Relaxed structures from a DFT study of Os on Si's site in Si3N4 (P63/m)

They can include metastable forms and reference structures, such as a clean host or a free molecule. Learned potentials proposed many of the starting structures, and made any amorphous part.

A periodic cell (N96OsSi71), relaxed in HSE06:
168
Lattice="0 -13.173 0 11.4082 -6.5865 0 -3.8027 6.5865 11.6245" pbc="T T T"
N 8.649 -15.361 0.721
Si 5.522 -14.712 0.724
Si 10.038 -14.319 0.719
Os 2.731 -14.19 0.727
N 5.011 -13.021 0.726
N 1.386 -11.178 0.727
N 8.986 -11.199 0.721
Si -0.206 -10.494 0.726
Si 7.397 -10.512 0.724
N 0.005 -8.777 0.724
N 7.617 -8.798 0.729
N 4.831 -8.737 0.731
Si 1.593 -8.099 0.728
Si 9.216 -8.12 0.727
Si 6.249 -7.743 0.734
N 1.403 -6.377 0.727
N 9.028 -6.391 0.727
N 5.204 -4.695 0.731
Si 3.617 -4.025 0.729
N 4.012 -2.34 0.725
N 1.055 -2.156 0.727
N 10.398 -17.583 2.184
Si 7.859 -15.863 2.184
N 6.301 -15.099 2.199
N 9.998 -13.37 2.168
Si 5.14 -12.014 2.192
Si 2.205 -11.589 2.215
Si 9.828 -11.64 2.172
N 6.581 -11.043 2.163
N 3.804 -10.94 2.178
Si 4.021 -9.231 2.181
N 10.047 -8.562 2.184
N 2.433 -8.54 2.18
N 6.228 -6.806 2.194
Si 1.372 -5.432 2.183
Si 9.004 -5.445 2.181
Si 6.038 -5.088 2.191
N 0.008 -4.38 2.179
N 2.799 -4.441 2.185
N 7.622 -4.399 2.179
Si 0.247 -2.654 2.169
N 2.296 -13.281 2.381
N 8.648 -15.364 3.636
Si 5.394 -14.686 3.634
Si 10.029 -14.317 3.618
N 5.195 -12.965 3.635
N 8.979 -11.206 3.621
Si -0.22 -10.478 3.644
Si 7.39 -10.518 3.622
N -0.003 -8.766 3.627
N 4.827 -8.755 3.637
N 7.609 -8.802 3.629
Si 1.591 -8.104 3.635
Si 9.205 -8.121 3.632
Si 6.24 -7.751 3.642
N 1.402 -6.38 3.635
N 9.021 -6.392 3.636
N 5.186 -4.609 3.628
Si 3.594 -3.908 3.633
N 3.794 -2.182 3.62
N 1.379 -11.126 3.67
N 1.022 -2.211 3.663
Si 2.381 -1.153 3.707
Si 5.176 -12.018 5.091
Si 2.204 -11.642 5.105
N 3.8 -10.976 5.091
N 6.582 -11.004 5.078
Si 4.012 -9.259 5.085
N 2.431 -8.547 5.087
N -1.422 -6.789 5.065
N 6.201 -6.793 5.087
Si 1.379 -5.433 5.085
Si 8.987 -5.437 5.086
Si -1.598 -5.066 5.077
Si 6.014 -5.068 5.085
N -0.006 -4.402 5.096
N 2.785 -4.413 5.084
N 7.604 -4.396 5.078
Si 0.204 -2.69 5.102
Si 7.817 -2.682 5.078
N -1.377 -1.978 5.093
N 6.23 -1.97 5.081
N 2.372 -0.197 5.145
N -1.023 2.177 5.093
N 8.621 -15.36 6.527
N 5.211 -12.971 6.539
N 8.974 -11.193 6.522
Si -0.214 -10.496 6.545
Si 7.389 -10.496 6.53
N -0.004 -8.779 6.534
N 4.821 -8.763 6.535
N 7.602 -8.781 6.539
Si 1.59 -8.106 6.537
Si 9.196 -8.108 6.541
Si -1.392 -7.743 6.505
Si 6.223 -7.741 6.539
N 1.408 -6.382 6.537
N 9.017 -6.383 6.539
N 5.173 -4.616 6.534
Si 3.587 -3.913 6.54
N 3.797 -2.197 6.543
Si 5.391 -1.524 6.537
N 1.373 -11.192 6.56
N 1.017 -2.187 6.554
Si 2.413 -1.157 6.572
N -1.432 -6.785 7.933
Si 5.184 -12.024 7.993
N 3.804 -10.98 7.995
N 6.58 -10.995 7.984
Si 4.017 -9.264 7.987
N 2.43 -8.553 7.991
N 6.188 -6.79 7.986
Si 1.372 -5.431 7.986
Si -1.602 -5.057 7.975
Si 6.009 -5.068 7.987
N -0.005 -4.392 7.996
N 2.781 -4.42 7.994
N 7.6 -4.402 7.978
Si 0.207 -2.676 8.003
Si 7.809 -2.69 7.978
N -1.373 -1.962 7.995
N 6.227 -1.98 7.985
N 2.397 -0.205 8.016
Si -2.422 1.153 7.992
Si 2.212 1.522 8.004
N -1.017 2.175 7.999
Si 7.385 -10.477 9.432
N 4.846 -8.775 9.43
N 7.602 -8.766 9.445
Si 1.592 -8.099 9.439
Si -1.422 -7.74 9.37
Si 6.228 -7.729 9.439
N 1.392 -6.378 9.441
N 5.177 -4.621 9.443
N -2.426 -4.541 9.41
Si 3.588 -3.933 9.45
Si -2.212 -1.517 9.445
Si 5.401 -1.535 9.447
N -2.401 0.207 9.443
N 5.218 0.194 9.442
N -2.781 4.376 9.417
N -0.008 -8.768 9.456
N 1.024 -2.171 9.45
N 3.806 -2.217 9.453
Si 2.435 -1.166 9.454
N 1.384 1.98 9.461
Si -0.208 2.679 9.45
N -1.506 -6.695 10.697
Si 5.201 -12.031 10.897
N 3.82 -10.985 10.896
N 6.595 -10.996 10.893
Si 4.057 -9.276 10.883
N 2.499 -8.512 10.874
N 6.195 -6.783 10.893
Si 1.337 -5.428 10.884
Si 6.025 -5.054 10.894
Si -1.598 -5.003 10.864
N 2.778 -4.457 10.91
N 0.001 -4.354 10.905
N 7.614 -4.38 10.895
Si 0.217 -2.645 10.906
N -1.37 -1.953 10.9
N 6.243 -1.976 10.895
N 2.426 -0.219 10.9
Si -2.43 1.154 10.895
Si 2.236 1.499 10.896
N -1.004 2.145 10.897
Si -3.556 3.933 10.91

A periodic cell (N96OsSi71, charge +1, net moment 1 μB), relaxed in HSE06:
168
Lattice="0 -13.173 0 11.4082 -6.5865 0 -3.8027 6.5865 11.6245" pbc="T T T"
N 8.645 -15.359 0.721
Si 5.518 -14.696 0.724
Si 10.038 -14.322 0.718
Os 2.625 -14.198 0.727
N 5.035 -13.007 0.725
N 1.375 -11.208 0.727
N 8.986 -11.2 0.721
Si -0.22 -10.495 0.726
Si 7.398 -10.509 0.724
N 0.005 -8.782 0.725
N 7.612 -8.796 0.728
N 4.829 -8.742 0.731
Si 1.591 -8.102 0.728
Si 9.206 -8.117 0.727
Si 6.245 -7.742 0.735
N 1.41 -6.378 0.727
N 9.026 -6.391 0.727
N 5.202 -4.663 0.732
Si 3.612 -4.018 0.729
N 3.96 -2.291 0.726
N 1.017 -2.148 0.727
N 10.394 -17.586 2.184
Si 7.856 -15.863 2.182
N 6.287 -15.109 2.193
N 10.003 -13.372 2.167
Si 5.155 -12.01 2.193
Si 2.206 -11.563 2.214
Si 9.822 -11.646 2.172
N 6.584 -11.036 2.164
N 3.806 -10.946 2.178
Si 4.022 -9.23 2.182
N 2.427 -8.555 2.18
N 10.038 -8.559 2.186
N 6.22 -6.801 2.19
Si 1.375 -5.434 2.183
Si 8.998 -5.445 2.182
Si 6.037 -5.083 2.192
N 0.007 -4.381 2.177
N 2.793 -4.425 2.184
N 7.62 -4.398 2.179
Si 0.217 -2.665 2.191
N 2.362 -13.3 2.353
N 8.645 -15.36 3.633
Si 5.403 -14.687 3.637
Si 10.031 -14.319 3.617
N 5.189 -12.967 3.633
N 8.981 -11.203 3.62
Si -0.227 -10.481 3.644
Si 7.392 -10.513 3.625
N -0.002 -8.771 3.628
N 4.825 -8.755 3.636
N 7.606 -8.798 3.629
Si 1.591 -8.104 3.635
Si 9.197 -8.116 3.638
Si 6.236 -7.747 3.642
N 1.408 -6.38 3.632
N 9.018 -6.39 3.637
N 5.187 -4.613 3.63
Si 3.6 -3.92 3.637
N 3.805 -2.194 3.619
N 1.369 -11.158 3.664
N 1.019 -2.186 3.657
Si 2.41 -1.176 3.734
Si 5.177 -12.018 5.091
Si 2.206 -11.642 5.109
N 3.799 -10.975 5.086
N 6.582 -11.005 5.077
Si 4.013 -9.258 5.086
N 2.429 -8.553 5.085
N -1.414 -6.786 5.062
N 6.202 -6.792 5.087
Si 1.38 -5.432 5.085
Si 8.985 -5.437 5.089
Si -1.596 -5.063 5.074
Si 6.016 -5.069 5.088
N -0.002 -4.395 5.089
N 2.785 -4.411 5.085
N 7.606 -4.394 5.081
Si 0.202 -2.683 5.106
Si 7.82 -2.681 5.078
N -1.378 -1.975 5.093
N 6.233 -1.969 5.082
N 2.385 -0.198 5.142
N -1.024 2.177 5.093
N 8.624 -15.354 6.527
N 5.208 -12.971 6.538
N 8.975 -11.195 6.522
Si -0.215 -10.497 6.545
Si 7.388 -10.496 6.529
N -0.002 -8.78 6.536
N 4.823 -8.763 6.535
N 7.603 -8.782 6.539
Si 1.592 -8.106 6.536
Si 9.195 -8.108 6.543
Si -1.386 -7.743 6.499
Si 6.225 -7.741 6.539
N 1.407 -6.381 6.536
N 9.017 -6.383 6.542
N 5.176 -4.615 6.536
Si 3.591 -3.915 6.542
N 3.799 -2.198 6.541
Si 5.392 -1.522 6.537
N 1.372 -11.196 6.558
N 1.018 -2.181 6.554
Si 2.418 -1.158 6.579
N -1.418 -6.784 7.936
Si 5.182 -12.023 7.991
N 3.804 -10.979 7.994
N 6.581 -10.997 7.983
Si 4.02 -9.264 7.986
N 2.433 -8.553 7.99
N 6.194 -6.789 7.987
Si 1.374 -5.431 7.984
Si -1.598 -5.055 7.969
Si 6.012 -5.067 7.988
N -0.005 -4.39 7.997
N 2.782 -4.42 7.994
N 7.604 -4.396 7.986
Si 0.207 -2.674 8.003
Si 7.808 -2.684 7.974
N -1.375 -1.968 7.997
N 6.227 -1.977 7.986
N 2.398 -0.204 8.017
Si -2.422 1.153 7.992
Si 2.214 1.522 8.003
N -1.019 2.178 8
Si -1.393 -7.762 9.344
Si 7.378 -10.481 9.431
N 4.842 -8.772 9.433
N 7.604 -8.771 9.445
Si 1.601 -8.1 9.435
Si 6.229 -7.731 9.438
N 1.387 -6.38 9.442
N -2.434 -4.572 9.415
N 5.179 -4.619 9.443
Si 3.59 -3.929 9.447
Si -2.213 -1.518 9.445
Si 5.394 -1.53 9.442
N -2.395 0.207 9.446
N 5.215 0.196 9.442
Si -0.204 2.667 9.447
N -2.784 4.401 9.423
N 0.003 -8.779 9.458
N 1.022 -2.171 9.451
N 3.803 -2.213 9.453
Si 2.432 -1.162 9.457
N 1.385 1.976 9.46
N -1.441 -6.713 10.725
Si 5.195 -12.032 10.896
N 3.817 -10.984 10.897
N 6.591 -10.999 10.893
Si 4.055 -9.276 10.885
N 2.485 -8.523 10.879
N 6.201 -6.786 10.893
Si 1.353 -5.424 10.882
Si 6.019 -5.06 10.894
Si -1.597 -4.976 10.865
N 0.003 -4.36 10.904
N 2.782 -4.45 10.908
N 7.613 -4.381 10.899
Si 7.822 -2.665 10.888
Si 0.219 -2.644 10.905
N -1.376 -1.969 10.901
N 6.235 -1.973 10.893
N 2.417 -0.214 10.904
Si -2.428 1.152 10.896
Si 2.235 1.504 10.897
N -1.01 2.162 10.899

A periodic cell (N96OsSi71, charge +2, net moment 2 μB), relaxed in HSE06:
168
Lattice="0 -13.173 0 11.4082 -6.5865 0 -3.8027 6.5865 11.6245" pbc="T T T"
N 8.638 -15.352 0.721
Si 5.517 -14.687 0.724
Si 10.036 -14.321 0.718
Os 2.593 -14.226 0.726
N 5.024 -13.008 0.725
N 1.369 -11.205 0.727
N 8.988 -11.196 0.72
Si -0.233 -10.491 0.725
Si 7.398 -10.508 0.724
N 0.002 -8.782 0.725
N 7.614 -8.796 0.728
N 4.83 -8.744 0.732
Si 1.589 -8.109 0.728
Si 9.201 -8.112 0.727
Si 6.245 -7.741 0.735
N 1.415 -6.381 0.728
N 9.023 -6.39 0.727
N 5.203 -4.658 0.732
Si 3.611 -4.057 0.73
N 3.916 -2.292 0.726
N 1.05 -2.151 0.727
N 10.39 -17.586 2.183
Si 7.852 -15.863 2.179
N 6.27 -15.118 2.187
N 10.007 -13.371 2.166
Si 5.159 -12.008 2.196
Si 9.816 -11.651 2.171
Si 2.2 -11.531 2.213
N 6.585 -11.038 2.163
N 3.805 -10.949 2.177
Si 4.024 -9.226 2.184
N 2.423 -8.565 2.181
N 10.052 -8.546 2.18
N 6.218 -6.8 2.19
Si 1.374 -5.445 2.185
Si 8.994 -5.444 2.183
Si 6.039 -5.085 2.196
N 0.009 -4.383 2.17
N 2.785 -4.42 2.183
N 7.617 -4.396 2.177
Si 0.203 -2.682 2.227
N 2.346 -13.309 2.323
N 8.638 -15.353 3.628
Si 5.403 -14.685 3.64
Si 10.03 -14.318 3.618
N 5.18 -12.967 3.631
N 8.984 -11.199 3.618
Si -0.235 -10.481 3.645
Si 7.394 -10.512 3.625
N -0.004 -8.774 3.629
N 4.827 -8.756 3.637
N 7.61 -8.797 3.622
Si 1.589 -8.108 3.638
Si 9.198 -8.11 3.641
Si 6.237 -7.746 3.642
N 1.409 -6.382 3.633
N 9.017 -6.387 3.637
N 5.185 -4.614 3.63
Si 3.601 -3.923 3.641
N 3.804 -2.193 3.606
N 1.364 -11.169 3.662
N 1.023 -2.18 3.66
Si 2.417 -1.179 3.742
Si 5.176 -12.015 5.092
Si 2.208 -11.637 5.113
N 3.799 -10.973 5.083
N 6.583 -11.006 5.074
Si 4.014 -9.255 5.088
N 2.427 -8.556 5.085
N -1.411 -6.784 5.062
N 6.203 -6.792 5.087
Si 1.381 -5.432 5.086
Si 8.983 -5.436 5.09
Si -1.595 -5.061 5.073
Si 6.016 -5.069 5.09
N 0 -4.392 5.084
N 2.784 -4.407 5.085
N 7.604 -4.392 5.081
Si 0.201 -2.68 5.117
Si 7.818 -2.68 5.074
N -1.375 -1.972 5.092
N 6.231 -1.968 5.08
N 2.389 -0.195 5.137
N -1.027 2.179 5.094
N 8.624 -15.349 6.523
N 5.205 -12.97 6.537
N 8.975 -11.194 6.521
Si -0.216 -10.495 6.544
Si 7.387 -10.495 6.528
N -0.003 -8.778 6.542
N 4.822 -8.761 6.537
N 7.602 -8.782 6.536
Si 1.591 -8.105 6.536
Si 9.193 -8.107 6.544
Si -1.384 -7.74 6.496
Si 6.225 -7.74 6.539
N 1.406 -6.38 6.536
N 9.016 -6.382 6.543
N 5.177 -4.614 6.537
Si 3.592 -3.915 6.543
N 3.8 -2.197 6.537
Si 5.392 -1.519 6.536
N 1.37 -11.197 6.558
N 1.02 -2.177 6.557
Si 2.421 -1.156 6.581
N -1.415 -6.781 7.941
Si 5.18 -12.021 7.989
N 3.802 -10.977 7.995
N 6.579 -10.997 7.981
Si 4.019 -9.262 7.986
N 2.43 -8.553 7.991
N 6.196 -6.788 7.988
Si 1.374 -5.428 7.982
Si -1.597 -5.051 7.965
Si 6.012 -5.067 7.988
N -0.004 -4.388 7.998
N 2.783 -4.419 7.996
N 7.605 -4.393 7.992
Si 0.208 -2.671 8.005
Si 7.807 -2.682 7.962
N -1.376 -1.97 7.997
N 6.23 -1.973 7.986
N 2.4 -0.202 8.018
Si -2.422 1.153 7.991
Si 2.214 1.522 8.003
N -1.021 2.182 8.001
Si -1.386 -7.765 9.335
Si 7.37 -10.481 9.429
N 4.835 -8.766 9.436
N 7.602 -8.774 9.446
Si 1.601 -8.098 9.432
Si 6.227 -7.731 9.437
N 1.379 -6.38 9.443
N -2.439 -4.582 9.417
N 5.182 -4.616 9.445
Si 3.593 -3.927 9.447
Si -2.215 -1.521 9.443
Si 5.395 -1.523 9.438
N -2.393 0.205 9.446
N 5.213 0.199 9.442
Si -0.203 2.665 9.444
N -2.781 4.407 9.419
N 0.001 -8.778 9.472
N 1.025 -2.171 9.453
N 3.808 -2.211 9.457
Si 2.435 -1.161 9.458
N 1.382 1.975 9.46
N -1.457 -6.722 10.754
Si 5.191 -12.031 10.896
N 3.814 -10.982 10.899
N 6.588 -11 10.893
Si 4.051 -9.275 10.886
N 2.468 -8.531 10.884
N 6.204 -6.785 10.893
Si 1.356 -5.421 10.878
Si 6.013 -5.065 10.894
Si -1.603 -4.944 10.865
N 2.783 -4.451 10.908
N 0.002 -4.363 10.904
N 7.615 -4.383 10.906
Si 7.808 -2.682 10.851
Si 0.221 -2.64 10.904
N -1.38 -1.979 10.901
N 6.249 -1.96 10.898
N 2.415 -0.213 10.906
Si -2.429 1.142 10.895
Si 2.236 1.503 10.893
N -1.019 2.168 10.901

A periodic cell (N96OsSi71, charge -6), relaxed in HSE06:
168
Lattice="0 -13.173 0 11.4082 -6.5865 0 -3.8027 6.5865 11.6245" pbc="T T T"
N 8.578 -15.24 0.739
Si 5.314 -14.709 0.73
Si 10.102 -14.349 0.733
N 5.276 -12.944 0.725
N 1.414 -11.183 0.726
N 8.958 -11.226 0.723
Si 7.341 -10.456 0.72
Si -0.166 -10.433 0.73
N -0.044 -8.8 0.731
N 7.546 -8.821 0.72
Os 5.475 -8.05 0.724
Si 9.05 -8.112 0.721
Si 2.433 -7.688 0.724
N 3.824 -6.746 0.724
N 9.036 -6.369 0.728
N 1.273 -6.335 0.722
Si 3.682 -5.081 0.724
N 5.323 -4.556 0.726
N 0.977 -2.118 0.711
N 3.785 -2.095 0.727
Si 2.459 -1.153 0.72
Si 0.171 -2.633 2.137
N 10.434 -17.623 2.188
Si 7.815 -15.79 2.174
N 6.226 -15.12 2.192
N 10.006 -13.362 2.197
N 2.353 -13.334 2.181
Si 5.2 -12.024 2.177
Si 2.259 -11.595 2.175
Si 9.79 -11.649 2.167
N 6.637 -11.079 2.208
N 3.857 -10.966 2.227
Si 4.233 -9.202 2.202
N 2.516 -8.581 2.233
N 9.992 -8.542 2.162
Si 1.314 -5.424 2.188
Si 9.002 -5.427 2.173
Si 6.108 -5.069 2.187
N 2.799 -4.541 2.18
N -0.035 -4.353 2.184
N 7.675 -4.326 2.198
N 6.323 -6.7 2.315
N 8.626 -15.312 3.648
Si 5.368 -14.71 3.621
Si 10.052 -14.32 3.628
N 5.193 -12.984 3.649
N 1.397 -11.175 3.648
N 8.982 -11.203 3.645
Si -0.198 -10.502 3.626
Si 7.39 -10.495 3.631
Si 1.612 -8.136 3.589
Si 9.171 -8.104 3.613
Si 6.211 -7.746 3.586
N 1.336 -6.406 3.638
N 9.053 -6.374 3.644
N 5.218 -4.537 3.635
Si 3.606 -3.926 3.562
N 0.999 -2.163 3.592
N 3.771 -2.2 3.638
Si 2.409 -1.138 3.592
N 0.002 -8.791 3.666
N 7.608 -8.795 3.672
N 4.863 -8.798 3.811
Si 0.198 -2.673 5.033
Si 5.177 -12.027 5.087
Si 2.209 -11.655 5.091
N 3.797 -10.991 5.146
N 6.595 -11.029 5.097
N 2.409 -8.564 5.106
N -1.409 -6.791 5.1
N 6.2 -6.793 5.121
Si 1.382 -5.446 5.067
Si 8.994 -5.429 5.081
Si -1.59 -5.066 5.08
Si 6.018 -5.082 5.064
N 0.002 -4.393 5.067
N 2.796 -4.436 5.052
N 7.615 -4.386 5.09
Si 7.811 -2.67 5.077
N -1.388 -1.975 5.071
N 6.225 -1.966 5.089
N 2.377 -0.208 5.065
N -1.009 2.177 5.1
Si 3.999 -9.266 5.154
N 8.616 -15.345 6.54
N 5.214 -12.975 6.546
N 1.373 -11.204 6.548
N 8.979 -11.203 6.534
Si 7.389 -10.5 6.54
N 7.59 -8.786 6.539
Si 1.583 -8.112 6.544
Si 9.183 -8.112 6.529
Si -1.387 -7.741 6.547
Si 6.206 -7.739 6.545
N 1.4 -6.387 6.531
N 9.023 -6.381 6.534
N 5.188 -4.611 6.53
Si 3.593 -3.926 6.509
N 1.008 -2.182 6.463
N 3.793 -2.206 6.513
Si 5.383 -1.529 6.539
Si 2.407 -1.156 6.52
Si -0.21 -10.505 6.563
N -0.013 -8.785 6.56
N 4.805 -8.762 6.608
N -0.004 -4.403 7.933
Si 0.198 -2.678 7.919
N 2.399 -0.212 7.945
Si 5.185 -12.02 8.002
N 3.806 -10.977 8.012
N 6.595 -11.005 7.994
Si 4.001 -9.258 8.043
N 2.412 -8.556 8.004
N -1.431 -6.791 7.993
N 6.201 -6.789 7.999
Si 1.378 -5.437 7.988
Si -1.591 -5.061 7.991
Si 6.018 -5.069 7.986
N 2.799 -4.445 7.962
N 7.613 -4.391 7.978
Si 7.809 -2.674 7.997
N -1.392 -1.976 7.966
N 6.227 -1.973 7.988
Si -2.418 1.141 8
Si 2.211 1.5 8.013
N -1.013 2.163 8.019
N 1.064 -2.213 9.262
N -0.035 -8.784 9.439
N 7.607 -8.792 9.422
N 1.388 -6.394 9.427
N -2.406 -4.587 9.431
N 5.185 -4.613 9.424
Si 3.592 -3.91 9.431
N 3.809 -2.21 9.387
N -2.463 0.182 9.43
N 5.251 0.208 9.436
N 1.41 2.044 9.442
N -2.805 4.425 9.446
Si 7.405 -10.502 9.462
N 4.822 -8.726 9.465
Si 1.563 -8.121 9.466
Si -1.395 -7.723 9.471
Si 6.247 -7.733 9.464
Si -2.192 -1.55 9.483
Si 5.373 -1.52 9.452
Si 2.413 -1.161 9.481
Si -0.199 2.663 9.512
N -1.286 -1.994 10.839
N 2.521 -0.116 10.753
Si 5.198 -12.015 10.907
N 6.631 -11.039 10.898
N 3.871 -10.915 10.893
Si 4.01 -9.205 10.93
N 2.421 -8.534 10.896
N 6.204 -6.775 10.894
N -1.452 -6.748 10.882
Si 1.398 -5.436 10.898
Si 5.988 -5.063 10.904
Si -1.543 -5.007 10.903
N 2.836 -4.492 10.856
N 0.054 -4.379 10.851
N 7.573 -4.353 10.872
Si 0.431 -2.615 10.871
Si 7.778 -2.634 10.909
N 6.191 -1.956 10.902
Si -2.488 1.162 10.881
Si 2.304 1.515 10.889
N -1.005 2.048 10.894

A periodic cell (N96OsSi71, charge -4, net moment 2 μB), relaxed in HSE06:
168
Lattice="0 -13.173 0 11.4082 -6.5865 0 -3.8027 6.5865 11.6245" pbc="T T T"
N 8.647 -15.379 0.727
Si 5.433 -14.702 0.689
Si 10.024 -14.333 0.719
N 5.237 -12.967 0.714
N 8.935 -11.274 0.74
N 1.384 -11.197 0.731
Si -0.205 -10.484 0.725
Si 7.392 -10.513 0.728
N 0.019 -8.766 0.748
N 4.842 -8.758 0.732
Si 1.598 -8.063 0.728
Si 6.286 -7.753 0.73
N 1.402 -6.351 0.72
N 5.2 -4.624 0.715
Si 3.602 -3.907 0.711
N 3.855 -2.196 0.718
Si 2.424 -1.187 0.734
N 7.625 -8.824 0.775
Si 9.308 -8.211 0.799
N 8.901 -6.463 0.831
N 1.122 -2.193 0.866
N 10.384 -17.597 2.18
Si 7.83 -15.859 2.166
N 6.256 -15.129 2.153
N 2.461 -13.356 2.197
N 10.002 -13.386 2.18
Si 5.177 -12.016 2.163
Si 2.221 -11.656 2.176
Si 9.82 -11.652 2.174
N 3.806 -10.96 2.171
N 6.573 -10.996 2.192
Si 4.023 -9.247 2.17
N 2.439 -8.533 2.18
N 6.184 -6.798 2.191
Si 8.96 -5.46 2.184
Si 1.374 -5.413 2.169
Si 6.014 -5.07 2.17
N -0.006 -4.395 2.223
N 2.811 -4.439 2.178
N 7.598 -4.389 2.218
Si 0.212 -2.658 2.167
N 10.025 -8.597 2.36
N 8.635 -15.353 3.619
Si 5.39 -14.689 3.58
Si 10.031 -14.33 3.627
N 5.209 -12.962 3.612
N 1.375 -11.199 3.631
N 8.964 -11.226 3.64
Si -0.219 -10.509 3.628
Si 7.393 -10.496 3.634
N 0.004 -8.789 3.636
N 4.817 -8.753 3.634
Si 1.591 -8.1 3.629
Si 6.224 -7.736 3.639
N 1.406 -6.379 3.63
N 5.176 -4.62 3.633
Si 3.591 -3.913 3.621
N 3.803 -2.196 3.61
Si 2.409 -1.161 3.623
N 7.592 -8.781 3.684
Si 9.187 -8.096 3.716
N 8.994 -6.371 3.683
N 1.021 -2.181 3.685
N 6.226 -1.962 5.011
Si 5.178 -12.013 5.065
Si 2.21 -11.655 5.083
N 3.798 -10.97 5.058
N 6.582 -10.994 5.088
Si 4.013 -9.258 5.079
N 2.43 -8.55 5.083
N -1.396 -6.795 5.079
N 6.193 -6.788 5.093
Si 1.373 -5.427 5.079
Si 8.975 -5.42 5.114
Si -1.596 -5.073 5.086
Si 6.011 -5.059 5.088
N -0.008 -4.389 5.107
N 2.782 -4.417 5.076
N 7.597 -4.379 5.093
Si 0.204 -2.667 5.108
Si 7.813 -2.661 5.072
N 2.389 -0.202 5.085
N -1.014 2.17 5.093
N -1.384 -1.967 5.164
N 8.63 -15.348 6.494
N 5.191 -12.959 6.495
N 1.381 -11.202 6.536
N 8.975 -11.21 6.541
Si -0.207 -10.501 6.548
N 0.008 -8.785 6.534
N 4.828 -8.765 6.525
Si 1.593 -8.105 6.541
Si -1.387 -7.748 6.544
Si 6.228 -7.739 6.546
N 1.413 -6.381 6.529
N 5.161 -4.633 6.535
Si 3.586 -3.91 6.532
N 3.786 -2.196 6.486
Si 5.382 -1.513 6.457
Si 2.415 -1.153 6.536
Si 7.387 -10.506 6.552
N 7.605 -8.785 6.564
Si 9.193 -8.093 6.593
N 9.005 -6.371 6.567
N 1.014 -2.173 6.561
N 6.222 -2.009 7.815
N 3.797 -10.976 7.944
Si 5.158 -12.048 7.992
N 6.579 -11.009 7.998
Si 4.028 -9.274 7.985
N 2.455 -8.542 7.977
N -1.333 -6.772 7.971
N 6.192 -6.796 7.99
Si 1.373 -5.434 7.987
Si -1.582 -5.073 7.994
Si 6.016 -5.06 8
N 0.003 -4.377 7.996
N 2.77 -4.414 7.974
N 7.598 -4.39 7.966
Si 0.22 -2.662 8.018
Si 7.818 -2.653 8.011
N -1.364 -1.947 8.032
N 2.381 -0.212 7.986
Si -2.43 1.179 8.022
Si 2.213 1.514 8.002
N -0.989 2.151 7.994
N 5.098 0.123 9.346
N -2.68 4.397 9.312
N 0.055 -8.784 9.438
N 4.843 -8.792 9.425
N 7.624 -8.764 9.441
Si 1.632 -8.116 9.449
Si -1.375 -7.773 9.434
N 1.436 -6.382 9.437
N 5.132 -4.686 9.434
N -2.419 -4.613 9.44
Si 3.587 -3.927 9.438
N 3.822 -2.238 9.396
Si 5.505 -1.625 9.375
Si 2.483 -1.167 9.447
Si 7.4 -10.484 9.453
Si 6.221 -7.745 9.45
N 1.04 -2.175 9.457
Si -2.206 -1.475 9.476
N -2.402 0.238 9.47
N 1.399 1.963 9.455
Si -0.199 2.68 9.461
N 3.895 -11.069 10.894
N 6.572 -10.879 10.901
Si 4.075 -9.387 10.889
N 2.497 -8.568 10.882
N -1.321 -6.803 10.897
N 6.162 -6.815 10.897
Si 1.37 -5.431 10.889
Si -1.6 -5.104 10.898
Si 6.026 -5.053 10.899
N -0.008 -4.386 10.896
N 2.767 -4.409 10.895
N 7.531 -4.363 10.905
Si 0.225 -2.668 10.906
Os 7.137 -2.113 10.9
N -1.358 -1.946 10.914
N 7.047 -0.267 10.9
N 2.395 -0.237 10.901
Si 5.593 0.814 10.9
Si -2.504 1.273 10.906
Si 2.31 1.506 10.898
N -1 2.164 10.898
